Relaxed crystal structures

MgCo4P12O36 (P1), relaxed in r2SCAN:
{"group": "P1", "cell": {"a": 8.39, "b": 8.462, "c": 8.609, "alpha": 91.3, "beta": 90.33, "gamma": 89.91}, "sites": [["Mg", "1a", 0.0004, -0.0005, -0.0016], ["Co", "1a", 0.0212, 0.2796, 0.7578], ["Co", "1a", 0.293, 0.7647, 0.9591], ["Co", "1a", 0.5212, 0.4931, 0.4663], ["Co", "1a", 0.7713, 0.9856, 0.2728], ["P", "1a", 0.122, 0.8099, 0.2945], ["P", "1a", 0.1834, 0.3149, 0.4299], ["P", "1a", 0.3338, 0.1482, 0.9245], ["P", "1a", 0.3518, 0.83, 0.5601], ["P", "1a", 0.4483, 0.4406, 0.0649], ["P", "1a", 0.4665, 0.1215, 0.4226], ["P", "1a", 0.6202, 0.9485, 0.9182], ["P", "1a", 0.6847, 0.4572, 0.8063], ["P", "1a", 0.8316, 0.6179, 0.2961], ["P", "1a", 0.8553, 0.9337, 0.6631], ["P", "1a", 0.9426, 0.3147, 0.1763], ["P", "1a", 0.967, 0.6529, 0.8097], ["O", "1a", 0.0084, 0.6694, 0.3466], ["O", "1a", 0.0187, 0.9416, 0.2317], ["O", "1a", 0.0366, 0.7601, 0.9358], ["O", "1a", 0.0613, 0.5136, 0.7605], ["O", "1a", 0.0573, 0.2564, 0.5352], ["O", "1a", 0.102, 0.3565, 0.2685], ["O", "1a", 0.1922, 0.861, 0.4591], ["O", "1a", 0.2441, 0.0097, 0.9882], ["O", "1a", 0.2504, 0.7545, 0.1895], ["O", "1a", 0.254, 0.2304, 0.7943], ["O", "1a", 0.291, 0.1693, 0.3702], ["O", "1a", 0.2857, 0.449, 0.4818], ["O", "1a", 0.3007, 0.8017, 0.7219], ["O", "1a", 0.3366, 0.541, 0.9752], ["O", "1a", 0.3728, 0.2658, 0.0646], ["O", "1a", 0.4307, 1.0028, 0.5594], ["O", "1a", 0.4609, 0.7188, 0.4763], ["O", "1a", 0.495, 0.477, 0.2274], ["O", "1a", 0.5081, 0.0941, 0.8748], ["O", "1a", 0.5225, 0.8156, 0.9715], ["O", "1a", 0.5417, 0.0347, 0.2888], ["O", "1a", 0.5506, 0.2626, 0.4901], ["O", "1a", 0.5608, 0.5133, 0.6973], ["O", "1a", 0.6076, 0.4106, 0.9668], ["O", "1a", 0.6907, 0.9085, 0.751], ["O", "1a", 0.7508, 0.7557, 0.2248], ["O", "1a", 0.755, 0.5405, 0.4304], ["O", "1a", 0.7561, 0.001, 0.0215], ["O", "1a", 0.7937, 0.6047, 0.8641], ["O", "1a", 0.7927, 0.3241, 0.7586], ["O", "1a", 0.8208, 0.9736, 0.5013], ["O", "1a", 0.8337, 0.2117, 0.2642], ["O", "1a", 0.8692, 0.4877, 0.1609], ["O", "1a", 0.9298, 0.7602, 0.6636], ["O", "1a", 0.9605, 0.0388, 0.7642], ["O", "1a", 0.9922, 0.2507, 0.0187]]}

Co4GeO8 (F-43m), relaxed in r2SCAN:
{"group": "F-43m", "cell": {"a": 7.957}, "sites": [["Ge", "4a", 0, 0, 0], ["Co", "16e", 0.3798, 0.3798, 0.3798], ["O", "16e", 0.1303, 0.1303, 0.1303], ["O", "16e", 0.6101, 0.6101, 0.6101]]}

MgCo2(PO4)2 (P21/c), relaxed in r2SCAN:
{"group": "P2_1/c", "cell": {"a": 5.062, "b": 8.3, "c": 8.777, "beta": 120.54}, "sites": [["Mg", "2a", 0, 0, 0], ["Co", "4e", 0.0245, 0.1403, 0.6157], ["P", "4e", 0.3389, 0.6946, 0.3019], ["O", "4e", 0.19, 0.6363, 0.7429], ["O", "4e", 0.1907, 0.5799, 0.1406], ["O", "4e", 0.2642, 0.639, 0.4419], ["O", "4e", 0.3135, 0.1948, 0.1235]]}
